Relaxed structures from a DFT study of Si on Mo's site in free-standing monolayer 2H-MoS2

They can include metastable forms and reference structures, such as a clean host or a free molecule. Learned potentials proposed many of the starting structures, and made any amorphous part.

A slab (Mo35S72Si, charge -2), relaxed in r2SCAN+rVV10:
108
Lattice="19.0338 0 0 -9.5169 16.4837 0 0 0 19" pbc="T T F"
S 3.182 1.837 7.949
S 6.349 1.824 7.948
S 9.516 1.827 7.945
S 12.684 1.824 7.948
S 15.851 1.837 7.95
S -1.587 4.601 7.932
S 1.587 4.6 7.932
S 4.755 4.585 7.948
S 7.929 4.577 7.947
S 11.104 4.577 7.947
S 14.278 4.585 7.948
S -3.169 7.335 7.942
S 0 7.334 7.946
S 3.168 7.334 7.942
S 6.341 7.327 7.945
S 9.517 7.327 7.947
S 12.692 7.327 7.945
S -4.749 10.071 7.942
S -1.583 10.075 7.942
S 1.582 10.074 7.942
S 4.748 10.07 7.941
S 7.922 10.071 7.948
S 11.111 10.071 7.948
S -6.326 12.808 7.931
S -3.165 12.815 7.946
S -0.001 12.815 7.941
S 3.164 12.815 7.946
S 6.325 12.808 7.931
S 9.516 12.808 7.948
S -4.739 15.556 7.931
S -1.58 15.559 7.941
S 1.579 15.559 7.941
S 4.737 15.556 7.931
S -0.001 1.789 8.03
S -7.967 15.587 8.028
S 7.966 15.588 8.029
Si 0.001 0 9.5
Mo 3.244 0.011 9.499
Mo 15.788 0.01 9.5
Mo 7.933 2.743 9.5
Mo 11.1 2.743 9.5
Mo 1.632 2.803 9.5
Mo 4.765 2.75 9.5
Mo 14.269 2.75 9.5
Mo 17.402 2.804 9.501
Mo -3.163 5.514 9.5
Mo 0 5.504 9.5
Mo 3.163 5.513 9.5
Mo 6.343 5.497 9.5
Mo 9.516 5.494 9.5
Mo 12.69 5.497 9.5
Mo -4.753 8.245 9.5
Mo -1.586 8.25 9.5
Mo 1.585 8.25 9.5
Mo 4.752 8.244 9.5
Mo 7.926 8.24 9.5
Mo 11.107 8.241 9.5
Mo -6.323 10.987 9.5
Mo -3.165 10.984 9.5
Mo -0.001 10.988 9.5
Mo 3.164 10.984 9.5
Mo 6.322 10.986 9.5
Mo 9.516 10.981 9.5
Mo -4.75 13.731 9.5
Mo -1.58 13.731 9.5
Mo 1.578 13.73 9.5
Mo 4.749 13.73 9.5
Mo 7.904 13.667 9.5
Mo 11.129 13.667 9.499
Mo -3.161 16.465 9.5
Mo -0.001 16.476 9.5
Mo 3.159 16.465 9.5
S 0 1.79 10.972
S -7.967 15.588 10.97
S 7.967 15.588 10.97
S 3.183 1.836 11.051
S 6.349 1.824 11.052
S 9.516 1.827 11.054
S 12.684 1.824 11.052
S 15.851 1.836 11.051
S -1.587 4.602 11.069
S 1.587 4.6 11.069
S 4.755 4.585 11.052
S 7.929 4.577 11.053
S 11.104 4.577 11.053
S 14.278 4.585 11.052
S -3.169 7.335 11.058
S 0 7.334 11.054
S 3.169 7.335 11.058
S 6.341 7.327 11.054
S 9.517 7.327 11.053
S 12.692 7.327 11.054
S -4.749 10.071 11.058
S -1.583 10.075 11.058
S 1.582 10.075 11.058
S 4.748 10.07 11.058
S 7.922 10.071 11.052
S 11.111 10.071 11.052
S -6.326 12.808 11.068
S -3.165 12.816 11.053
S -0.001 12.816 11.058
S 3.164 12.815 11.053
S 6.325 12.808 11.068
S 9.516 12.808 11.051
S -4.739 15.556 11.068
S -1.58 15.559 11.058
S 1.578 15.559 11.058
S 4.737 15.556 11.069

A slab (Mo35S72Si, charge -2), relaxed in r2SCAN+rVV10:
108
Lattice="19.0338 0 0 -9.5169 16.4837 0 0 0 19" pbc="T T F"
S 0 1.987 7.803
S -1.603 4.639 7.903
S 1.604 4.638 7.903
S 0 7.364 7.947
S 3.201 1.796 7.963
S 6.353 1.813 7.984
S 9.517 1.821 7.983
S 12.682 1.813 7.984
S 15.834 1.797 7.963
S 4.763 4.58 7.964
S 7.932 4.573 7.978
S 11.102 4.573 7.978
S 14.271 4.581 7.964
S 6.346 7.332 7.98
S 9.517 7.329 7.987
S 12.688 7.332 7.98
S -3.178 7.351 7.961
S 3.178 7.351 7.961
S -4.76 10.085 7.99
S -1.588 10.091 7.976
S 1.588 10.091 7.976
S 4.761 10.085 7.99
S 7.93 10.08 8.008
S 11.104 10.081 8.008
S -6.355 12.833 8.02
S -3.178 12.823 8.003
S 0 12.823 7.987
S 3.177 12.823 8.002
S 6.355 12.832 8.019
S 9.517 12.823 8.048
S -4.752 15.547 8.002
S 4.751 15.547 8.001
S -1.583 15.556 7.988
S 1.582 15.556 7.988
S -8.016 15.657 8.203
S 8.017 15.658 8.204
Mo -1.615 2.798 9.415
Mo 1.615 2.797 9.415
Mo 4.76 2.748 9.521
Mo 7.932 2.741 9.535
Mo 11.102 2.741 9.535
Mo 14.274 2.748 9.521
Mo -3.165 5.518 9.505
Mo 0 5.517 9.472
Mo 3.166 5.518 9.505
Mo 6.343 5.494 9.526
Mo 9.517 5.49 9.534
Mo 12.691 5.495 9.526
Mo -4.754 8.246 9.534
Mo 4.755 8.246 9.534
Mo 7.927 8.236 9.545
Mo 11.106 8.237 9.545
Mo -1.586 8.255 9.519
Mo 1.586 8.255 9.519
Mo -3.167 10.987 9.546
Mo 0 10.991 9.538
Mo 3.167 10.987 9.546
Mo -1.58 13.731 9.55
Mo 1.58 13.731 9.549
Mo 0 16.474 9.542
Mo 3.158 16.462 9.55
Mo 3.254 0.007 9.589
Mo 15.779 0.007 9.588
Mo -6.331 10.986 9.563
Mo 6.332 10.986 9.563
Mo 9.517 10.974 9.576
Mo -4.752 13.729 9.574
Mo 4.751 13.729 9.574
Mo 7.913 13.675 9.62
Mo 11.121 13.675 9.621
Mo -3.158 16.462 9.55
Si 9.518 16.119 9.808
S 0 1.662 10.774
S -1.566 4.571 11.027
S 1.566 4.571 11.027
S 6.341 1.832 11.087
S 9.517 1.829 11.092
S 12.694 1.832 11.086
S 3.141 1.882 11.058
S 15.893 1.882 11.057
S 4.744 4.586 11.068
S 7.926 4.575 11.085
S 11.109 4.575 11.084
S 14.29 4.586 11.068
S -3.16 7.326 11.078
S 0 7.32 11.059
S 3.161 7.326 11.078
S 6.336 7.317 11.089
S 9.517 7.315 11.094
S 12.699 7.317 11.089
S -4.744 10.06 11.104
S -1.579 10.066 11.092
S 1.579 10.066 11.092
S 4.744 10.06 11.104
S 7.919 10.052 11.114
S 11.115 10.052 11.114
S -3.156 12.808 11.112
S 0 12.812 11.104
S 3.156 12.808 11.111
S -4.712 15.559 11.143
S -1.573 15.561 11.106
S 1.574 15.561 11.105
S 4.712 15.559 11.143
S -6.314 12.788 11.151
S 6.314 12.788 11.15
S 9.516 12.775 11.161
S -7.867 15.54 11.197
S 7.868 15.54 11.196

A slab (Mo35S72Si, charge -2), relaxed in HSE06:
108
Lattice="18.902 0 0 -9.451 16.3696 0 0 0 19" pbc="T T F"
S -1.577 4.567 7.94
S 1.578 4.567 7.94
S -3.147 7.282 7.949
S 3.147 7.282 7.95
S -4.715 9.999 7.949
S -1.572 10.003 7.949
S 1.572 10.003 7.949
S 4.716 9.998 7.949
S -6.283 12.716 7.94
S 0 12.725 7.949
S 6.283 12.716 7.939
S -4.705 15.448 7.94
S -1.568 15.45 7.95
S 1.568 15.45 7.949
S 4.705 15.448 7.939
S 0 1.775 8.038
S 3.164 1.824 7.958
S 6.307 1.81 7.956
S 9.451 1.812 7.953
S 12.595 1.81 7.955
S 15.739 1.824 7.958
S 7.875 4.543 7.954
S 11.027 4.543 7.954
S 4.724 4.553 7.956
S 14.178 4.553 7.955
S 0 7.28 7.954
S 6.298 7.274 7.953
S 9.451 7.273 7.954
S 12.605 7.274 7.952
S 7.867 9.998 7.955
S 11.035 9.998 7.955
S -3.144 12.726 7.954
S 3.144 12.725 7.954
S 9.451 12.713 7.957
S -7.911 15.478 8.038
S 7.911 15.478 8.038
Mo 3.224 0.012 9.501
Mo 15.679 0.012 9.5
Mo 4.735 2.731 9.501
Mo 7.879 2.723 9.5
Mo 11.023 2.723 9.499
Mo 14.167 2.731 9.5
Mo 1.624 2.78 9.501
Mo 17.278 2.78 9.5
Mo -3.143 5.474 9.5
Mo 0 5.463 9.5
Mo 3.143 5.474 9.5
Mo 6.3 5.458 9.5
Mo 9.451 5.453 9.499
Mo 12.602 5.458 9.499
Mo -4.72 8.185 9.499
Mo -1.575 8.19 9.499
Mo 1.575 8.19 9.5
Mo 4.72 8.185 9.499
Mo 7.872 8.18 9.499
Mo 11.03 8.18 9.499
Mo -6.279 10.907 9.499
Mo -3.143 10.906 9.499
Mo 0 10.91 9.499
Mo 3.143 10.906 9.499
Mo 6.28 10.907 9.499
Mo 9.451 10.899 9.499
Mo -4.718 13.634 9.5
Mo -1.568 13.634 9.5
Mo 1.568 13.634 9.499
Mo 4.718 13.634 9.499
Mo 7.853 13.568 9.5
Mo 11.049 13.568 9.5
Mo -3.137 16.349 9.5
Mo 3.137 16.35 9.499
Mo 0 16.36 9.5
Si 9.451 16.365 9.501
S 0 1.774 10.962
S 3.164 1.824 11.044
S 6.307 1.81 11.044
S 9.451 1.812 11.046
S 12.595 1.81 11.043
S 15.738 1.824 11.043
S 7.875 4.544 11.045
S 11.027 4.544 11.044
S 4.724 4.554 11.044
S 14.178 4.553 11.044
S -3.147 7.283 11.049
S 0 7.28 11.045
S 3.148 7.283 11.05
S 6.298 7.275 11.046
S 9.451 7.273 11.044
S 12.605 7.274 11.046
S -4.715 9.998 11.049
S -1.572 10.003 11.049
S 1.572 10.003 11.049
S 4.716 9.999 11.049
S 7.867 9.998 11.043
S 11.035 9.997 11.043
S -3.144 12.725 11.045
S 0 12.725 11.049
S 3.144 12.725 11.045
S 9.451 12.712 11.043
S -1.568 15.449 11.05
S 1.568 15.449 11.049
S -7.91 15.477 10.964
S 7.911 15.477 10.963
S -1.577 4.567 11.06
S 1.577 4.567 11.06
S -6.283 12.715 11.06
S 6.282 12.716 11.059
S -4.704 15.447 11.061
S 4.705 15.448 11.06

A slab (Mo35S72Si, charge +2), relaxed in HSE06:
108
Lattice="18.902 0 0 -9.451 16.3696 0 0 0 19" pbc="T T F"
S 7.654 15.332 7.731
S 6.21 12.635 7.826
S 4.596 15.43 7.826
S 12.585 1.835 7.911
S 15.795 1.86 7.902
S 11.027 4.555 7.942
S 14.185 4.561 7.938
S 9.458 7.272 7.942
S 12.609 7.28 7.943
S 4.703 9.967 7.929
S 7.881 9.982 7.911
S 11.042 10.004 7.938
S 3.094 12.699 7.905
S 9.509 12.749 7.902
S 1.532 15.459 7.929
S 6.3 1.825 8.004
S 9.438 1.824 7.953
S 1.593 4.498 8.039
S 4.73 4.544 8.004
S 7.876 4.547 7.963
S -1.54 4.558 7.991
S -3.142 7.272 7.969
S 0.008 7.256 7.992
S 3.146 7.253 7.977
S 6.299 7.261 7.953
S -4.725 10.012 7.969
S -1.584 9.999 7.97
S 1.555 9.981 7.956
S -3.163 12.748 7.992
S -0.029 12.726 7.956
S -6.273 12.757 7.991
S -4.758 15.5 8.039
S -1.596 15.467 7.977
S 3.166 1.828 8.064
S -0.024 1.669 8.232
S -8.018 15.514 8.232
Mo 7.78 13.592 9.3
Mo 6.209 16.311 9.3
Mo 4.699 13.626 9.409
Mo 9.448 0.005 9.505
Mo 12.586 0.004 9.45
Mo 7.893 2.739 9.525
Mo 11.03 2.729 9.485
Mo 14.173 2.722 9.459
Mo 15.753 5.447 9.518
Mo 6.318 5.466 9.525
Mo 9.459 5.461 9.498
Mo 12.607 5.461 9.492
Mo -1.575 8.184 9.525
Mo 1.58 8.181 9.526
Mo 4.729 8.18 9.505
Mo 7.878 8.188 9.485
Mo 11.033 8.187 9.492
Mo 14.172 8.182 9.507
Mo -3.15 10.913 9.525
Mo -0.006 10.91 9.511
Mo 3.141 10.904 9.481
Mo 6.296 10.898 9.45
Mo 9.444 10.913 9.459
Mo 12.594 10.919 9.518
Mo -1.575 13.647 9.526
Mo 1.563 13.637 9.481
Mo 6.316 0.006 9.557
Mo 4.758 2.747 9.58
Mo -1.586 2.805 9.574
Mo 0.013 5.45 9.563
Mo 3.164 5.466 9.557
Mo -7.815 13.594 9.574
Mo -4.725 13.656 9.563
Mo 3.198 0.06 9.654
Mo 1.651 2.739 9.654
Si 0.398 0.229 9.964
S 7.958 15.508 10.738
S 15.742 1.747 10.975
S 12.611 1.811 11.017
S 11.035 4.547 11.04
S 14.163 4.521 11.04
S 9.455 7.283 11.04
S 12.596 7.272 11.05
S 4.733 10.017 11.028
S 7.874 10.015 11.017
S 10.997 10.005 11.04
S 3.161 12.738 11.008
S 6.296 12.759 10.954
S 9.384 12.76 10.975
S 4.746 15.442 10.954
S 1.591 15.46 11.028
S 6.355 1.832 11.104
S 9.477 1.824 11.057
S -1.592 4.595 11.114
S 1.609 4.593 11.144
S 4.764 4.587 11.104
S 7.903 4.563 11.068
S -3.163 7.275 11.062
S 0.004 7.294 11.086
S 3.167 7.301 11.082
S 6.318 7.295 11.057
S -4.732 9.993 11.062
S -1.574 10.004 11.072
S 1.583 10.014 11.057
S -6.268 12.693 11.114
S -3.132 12.726 11.086
S 0.013 12.733 11.057
S -4.668 15.466 11.144
S -1.545 15.462 11.082
S 3.238 1.869 11.194
S -0.012 1.934 11.268
S -7.782 15.392 11.269

A slab (Mo35S72Si, charge -2), relaxed in HSE06:
108
Lattice="18.902 0 0 -9.451 16.3696 0 0 0 19" pbc="T T F"
S -1.575 4.571 7.94
S 1.581 4.57 7.94
S -3.144 7.287 7.95
S 3.15 7.287 7.949
S -4.713 10.003 7.95
S -1.569 10.007 7.95
S 1.574 10.007 7.95
S 4.718 10.003 7.949
S -6.28 12.72 7.94
S 0.003 12.729 7.949
S 6.286 12.721 7.94
S -4.703 15.453 7.94
S -1.566 15.454 7.949
S 1.571 15.454 7.949
S 4.709 15.453 7.94
S 0.003 1.78 8.037
S 3.168 1.829 7.956
S 6.311 1.815 7.955
S 9.454 1.817 7.953
S 12.597 1.815 7.956
S 15.741 1.828 7.958
S 7.878 4.548 7.954
S 11.03 4.548 7.955
S 4.727 4.558 7.956
S 14.181 4.557 7.956
S 0.003 7.284 7.954
S 6.301 7.279 7.953
S 9.454 7.278 7.955
S 12.607 7.279 7.953
S 7.87 10.002 7.956
S 11.037 10.003 7.956
S -3.142 12.73 7.954
S 3.147 12.73 7.954
S 9.454 12.718 7.958
S -7.908 15.483 8.037
S 7.916 15.483 8.04
Si 0.003 0.002 9.501
Mo 3.225 0.018 9.5
Mo 15.682 0.017 9.501
Mo 4.739 2.736 9.499
Mo 7.882 2.727 9.499
Mo 11.026 2.727 9.5
Mo 14.17 2.735 9.5
Mo 1.628 2.784 9.5
Mo 17.28 2.785 9.5
Mo -3.139 5.478 9.5
Mo 0.003 5.466 9.5
Mo 3.146 5.478 9.5
Mo 6.303 5.463 9.499
Mo 9.454 5.458 9.5
Mo 12.605 5.462 9.5
Mo -4.717 8.19 9.5
Mo -1.572 8.195 9.5
Mo 1.578 8.195 9.499
Mo 4.723 8.19 9.499
Mo 7.875 8.185 9.499
Mo 11.033 8.185 9.5
Mo -6.276 10.911 9.5
Mo -3.14 10.911 9.5
Mo 0.003 10.915 9.499
Mo 3.146 10.911 9.499
Mo 6.282 10.911 9.5
Mo 9.453 10.904 9.5
Mo -4.716 13.639 9.5
Mo -1.565 13.638 9.499
Mo 1.571 13.638 9.499
Mo 4.721 13.639 9.5
Mo 7.856 13.572 9.502
Mo 11.052 13.572 9.5
Mo -3.134 16.355 9.5
Mo 0.003 16.365 9.499
Mo 3.139 16.355 9.5
S 0.003 1.779 10.963
S 3.168 1.829 11.042
S 6.311 1.815 11.044
S 9.454 1.817 11.046
S 12.597 1.814 11.044
S 15.741 1.829 11.044
S 7.878 4.548 11.045
S 11.03 4.548 11.045
S 4.727 4.558 11.044
S 14.181 4.557 11.044
S -3.144 7.287 11.05
S 0.003 7.284 11.045
S 3.15 7.287 11.049
S 6.3 7.279 11.046
S 9.454 7.278 11.045
S 12.607 7.279 11.047
S -4.712 10.003 11.05
S -1.569 10.007 11.049
S 1.574 10.007 11.049
S 4.718 10.003 11.049
S 7.87 10.002 11.044
S 11.037 10.003 11.044
S -3.141 12.73 11.045
S 0.003 12.729 11.049
S 3.147 12.73 11.045
S 9.454 12.718 11.044
S -7.91 15.482 10.963
S -1.565 15.454 11.049
S 1.571 15.454 11.049
S 7.914 15.482 10.964
S -1.574 4.571 11.06
S 1.581 4.571 11.06
S -6.279 12.72 11.06
S 6.285 12.72 11.06
S -4.703 15.453 11.06
S 4.707 15.452 11.06

A slab (Mo35S72Si, charge +2), relaxed in rev-vdW-DF2:
108
Lattice="19.0201 0 0 -9.5101 16.4719 0 0 0 19" pbc="T T F"
S 7.728 15.442 7.718
S 6.262 12.721 7.805
S 4.638 15.534 7.805
S 9.496 1.835 7.922
S 12.664 1.845 7.883
S 15.888 1.874 7.873
S 7.924 4.575 7.931
S 11.094 4.582 7.912
S 14.271 4.59 7.911
S -3.164 7.317 7.936
S 3.166 7.3 7.943
S 6.338 7.306 7.922
S 9.515 7.317 7.913
S 12.686 7.324 7.913
S 1.567 10.045 7.923
S 4.735 10.033 7.898
S 7.93 10.044 7.884
S -4.755 10.074 7.936
S -1.593 10.061 7.936
S 11.11 10.064 7.911
S -0.027 12.807 7.923
S 3.122 12.784 7.873
S 9.566 12.822 7.874
S -1.606 15.564 7.943
S 1.546 15.556 7.898
S 3.181 1.837 8.032
S 6.337 1.835 7.97
S 1.6 4.526 8.006
S -1.553 4.582 7.967
S 4.758 4.57 7.97
S 0.006 7.302 7.958
S -6.319 12.836 7.967
S -3.184 12.826 7.958
S -4.79 15.594 8.006
S -0.028 1.679 8.201
S -8.071 15.608 8.201
Mo 7.851 13.682 9.305
Mo 6.265 16.429 9.304
Mo 12.664 0.006 9.442
Mo 6.338 10.964 9.443
Mo 4.734 13.714 9.404
Mo 6.355 0.006 9.543
Mo 9.509 0.004 9.493
Mo 11.097 2.745 9.475
Mo 14.265 2.738 9.454
Mo 7.939 2.755 9.512
Mo 3.183 5.501 9.543
Mo 6.356 5.498 9.512
Mo 9.515 5.493 9.488
Mo 12.683 5.496 9.483
Mo 15.846 5.484 9.507
Mo -1.586 8.236 9.512
Mo 1.59 8.232 9.512
Mo 4.758 8.233 9.493
Mo 7.926 8.238 9.476
Mo 11.101 8.235 9.483
Mo 14.26 8.233 9.496
Mo -3.171 10.981 9.512
Mo -0.004 10.979 9.497
Mo 3.163 10.975 9.469
Mo 9.503 10.984 9.455
Mo 12.672 10.981 9.507
Mo -1.586 13.732 9.512
Mo 1.576 13.723 9.468
Mo 3.215 0.054 9.642
Mo -1.608 2.805 9.566
Mo 1.654 2.757 9.642
Mo 4.786 2.763 9.567
Mo 0.015 5.486 9.551
Mo -7.885 13.676 9.566
Mo -4.752 13.742 9.551
Si 0.416 0.24 9.961
S 8.022 15.613 10.752
S 12.685 1.822 11.029
S 15.831 1.763 10.999
S 4.761 10.081 11.038
S 7.921 10.074 11.029
S 3.183 12.819 11.019
S 6.339 12.84 10.967
S 9.442 12.829 11.001
S 4.78 15.541 10.967
S 1.601 15.555 11.037
S 6.391 1.842 11.111
S 9.533 1.834 11.065
S -1.603 4.621 11.117
S 4.791 4.614 11.111
S 7.949 4.589 11.077
S 11.101 4.574 11.051
S 14.25 4.553 11.052
S -3.182 7.322 11.072
S 0.003 7.341 11.093
S 3.186 7.346 11.09
S 6.355 7.339 11.066
S 9.512 7.326 11.051
S 12.674 7.317 11.061
S -4.76 10.055 11.072
S -1.582 10.068 11.078
S 1.594 10.078 11.063
S 11.068 10.063 11.052
S -6.31 12.773 11.117
S -3.152 12.804 11.093
S 0.014 12.813 11.063
S -1.555 15.558 11.089
S 3.254 1.879 11.203
S 1.617 4.623 11.151
S -4.698 15.561 11.152
S -0.015 1.952 11.281
S -7.827 15.483 11.282

A slab (Mo35S72Si, charge +1, net moment 1 μB), relaxed in rev-vdW-DF2:
108
Lattice="19.0201 0 0 -9.5101 16.4719 0 0 0 19" pbc="T T F"
S 7.749 15.447 7.733
S 6.287 12.739 7.826
S 4.644 15.524 7.813
S 9.499 1.832 7.924
S 12.67 1.838 7.887
S 15.902 1.872 7.876
S 7.924 4.573 7.935
S 11.097 4.579 7.916
S 14.276 4.587 7.912
S -3.164 7.325 7.937
S 3.166 7.307 7.945
S 6.339 7.308 7.927
S 9.517 7.315 7.919
S 12.687 7.323 7.92
S 4.737 10.038 7.903
S 7.931 10.045 7.9
S -4.756 10.075 7.94
S -1.595 10.066 7.938
S 1.568 10.051 7.926
S 11.113 10.06 7.924
S -0.027 12.808 7.925
S 3.127 12.785 7.882
S 9.559 12.797 7.902
S -1.61 15.563 7.944
S 1.55 15.555 7.903
S 3.176 1.838 8.027
S 6.334 1.834 7.969
S 1.602 4.545 7.999
S -1.553 4.603 7.956
S 4.757 4.572 7.971
S 0.007 7.312 7.958
S -6.338 12.836 7.97
S -3.191 12.827 7.96
S -4.804 15.587 8.002
S -0.016 1.735 8.188
S -8.126 15.616 8.201
Mo 6.282 16.408 9.298
Mo 12.67 0.002 9.449
Mo 4.735 13.713 9.414
Mo 7.88 13.66 9.359
Mo 6.344 0.004 9.539
Mo 9.506 0.002 9.494
Mo 11.102 2.742 9.477
Mo 14.27 2.733 9.451
Mo 7.939 2.751 9.512
Mo -3.169 5.493 9.506
Mo 0.014 5.497 9.548
Mo 3.182 5.507 9.542
Mo 6.354 5.497 9.513
Mo 9.517 5.49 9.491
Mo 12.687 5.491 9.485
Mo -1.585 8.241 9.513
Mo 1.59 8.239 9.513
Mo 4.757 8.235 9.496
Mo 7.928 8.232 9.483
Mo 11.101 8.231 9.491
Mo 14.263 8.235 9.5
Mo -6.341 10.981 9.514
Mo -3.173 10.983 9.514
Mo -0.005 10.982 9.499
Mo 3.164 10.976 9.474
Mo 6.329 10.965 9.453
Mo 9.509 10.967 9.476
Mo -1.589 13.732 9.512
Mo 1.575 13.723 9.472
Mo 3.199 0.051 9.631
Mo -1.595 2.832 9.556
Mo 1.656 2.78 9.635
Mo 4.782 2.761 9.563
Mo -4.763 13.739 9.55
Mo 11.111 13.673 9.574
Si 0.389 0.245 9.934
S 8.039 15.611 10.762
S 12.694 1.82 11.03
S 15.852 1.759 10.982
S 14.258 4.548 11.048
S 4.757 10.079 11.045
S 7.914 10.065 11.038
S 3.18 12.818 11.023
S 6.33 12.827 10.988
S 9.442 12.799 11.032
S 4.791 15.542 10.972
S 1.6 15.555 11.039
S 6.385 1.839 11.107
S 9.534 1.831 11.065
S -1.602 4.634 11.118
S 4.787 4.61 11.108
S 7.947 4.585 11.076
S 11.106 4.57 11.052
S -3.18 7.326 11.073
S 0.003 7.348 11.093
S 6.352 7.336 11.067
S 9.513 7.32 11.057
S 12.679 7.312 11.063
S 3.185 7.35 11.09
S -4.756 10.056 11.077
S -1.583 10.072 11.079
S 1.592 10.081 11.065
S 11.082 10.055 11.063
S -6.32 12.776 11.123
S -3.158 12.808 11.091
S 0.01 12.815 11.064
S -4.715 15.561 11.144
S -1.564 15.558 11.086
S 3.245 1.873 11.192
S 1.617 4.636 11.151
S -0.013 1.968 11.261
S -7.853 15.498 11.267

A slab (Mo35S72Si, net moment 2 μB), relaxed in rev-vdW-DF2:
108
Lattice="19.0201 0 0 -9.5101 16.4719 0 0 0 19" pbc="T T F"
S 6.278 12.745 7.842
S 4.667 15.536 7.841
S 7.76 15.461 7.752
S 9.5 1.832 7.94
S 12.67 1.839 7.911
S 15.877 1.877 7.91
S 7.923 4.575 7.949
S 11.096 4.582 7.933
S 14.274 4.592 7.935
S 6.337 7.312 7.941
S 9.515 7.32 7.934
S 12.687 7.326 7.937
S 1.569 10.05 7.939
S 4.736 10.04 7.919
S 7.927 10.053 7.913
S 11.113 10.067 7.936
S -0.022 12.805 7.939
S 3.128 12.787 7.899
S 9.564 12.811 7.912
S 1.553 15.553 7.918
S 3.177 1.834 8.032
S 6.335 1.832 7.98
S 1.59 4.542 8.003
S -1.561 4.587 7.971
S 4.754 4.571 7.98
S -3.163 7.324 7.951
S 0.004 7.307 7.971
S 3.163 7.305 7.957
S -4.749 10.072 7.951
S -1.591 10.063 7.951
S -6.319 12.827 7.972
S -3.18 12.822 7.971
S -4.781 15.578 8.003
S -1.602 15.559 7.957
S -0.03 1.695 8.191
S -8.06 15.601 8.194
Mo 4.733 13.714 9.432
Mo 7.869 13.683 9.357
Mo 6.274 16.446 9.355
Mo 6.352 -0.001 9.55
Mo 9.509 0 9.508
Mo 11.097 2.746 9.494
Mo 14.259 2.745 9.481
Mo 7.937 2.75 9.524
Mo -3.167 5.499 9.522
Mo 3.174 5.501 9.55
Mo 6.35 5.498 9.525
Mo 9.515 5.494 9.505
Mo 12.683 5.495 9.502
Mo -4.754 8.237 9.514
Mo -1.585 8.239 9.526
Mo 1.587 8.237 9.525
Mo 4.754 8.235 9.509
Mo 7.926 8.238 9.496
Mo 11.1 8.237 9.503
Mo -6.331 10.981 9.523
Mo -3.168 10.98 9.526
Mo -0.004 10.979 9.512
Mo 3.161 10.975 9.488
Mo 6.326 10.971 9.469
Mo 9.506 10.977 9.483
Mo -1.583 13.728 9.525
Mo 1.575 13.722 9.488
Mo 3.154 16.466 9.467
Mo 3.227 0.037 9.63
Mo -1.616 2.813 9.574
Mo 1.645 2.775 9.63
Mo 4.779 2.759 9.57
Mo 0.008 5.491 9.558
Mo -7.882 13.667 9.575
Mo -4.75 13.733 9.559
Si 0.382 0.223 9.888
S 8.052 15.631 10.765
S 12.683 1.818 11.048
S 15.825 1.77 11.024
S 3.178 12.817 11.038
S 6.336 12.838 11
S 9.445 12.82 11.026
S 4.775 15.541 10.998
S 6.38 1.837 11.115
S 9.53 1.831 11.077
S -1.605 4.623 11.133
S 4.781 4.606 11.116
S 7.943 4.586 11.086
S 11.101 4.574 11.067
S 14.257 4.563 11.069
S -3.177 7.328 11.088
S 0.003 7.34 11.103
S 3.18 7.343 11.098
S 6.35 7.338 11.078
S 9.511 7.327 11.068
S 12.677 7.319 11.075
S -4.752 10.056 11.089
S -1.58 10.069 11.091
S 1.591 10.077 11.078
S 4.756 10.079 11.059
S 7.915 10.075 11.05
S 11.08 10.067 11.07
S -6.308 12.772 11.134
S -3.151 12.804 11.103
S 0.013 12.811 11.078
S -1.56 15.555 11.098
S 1.597 15.552 11.057
S -0.011 1.934 11.248
S 3.235 1.868 11.187
S 1.608 4.622 11.154
S -7.842 15.499 11.247
S -4.702 15.553 11.155
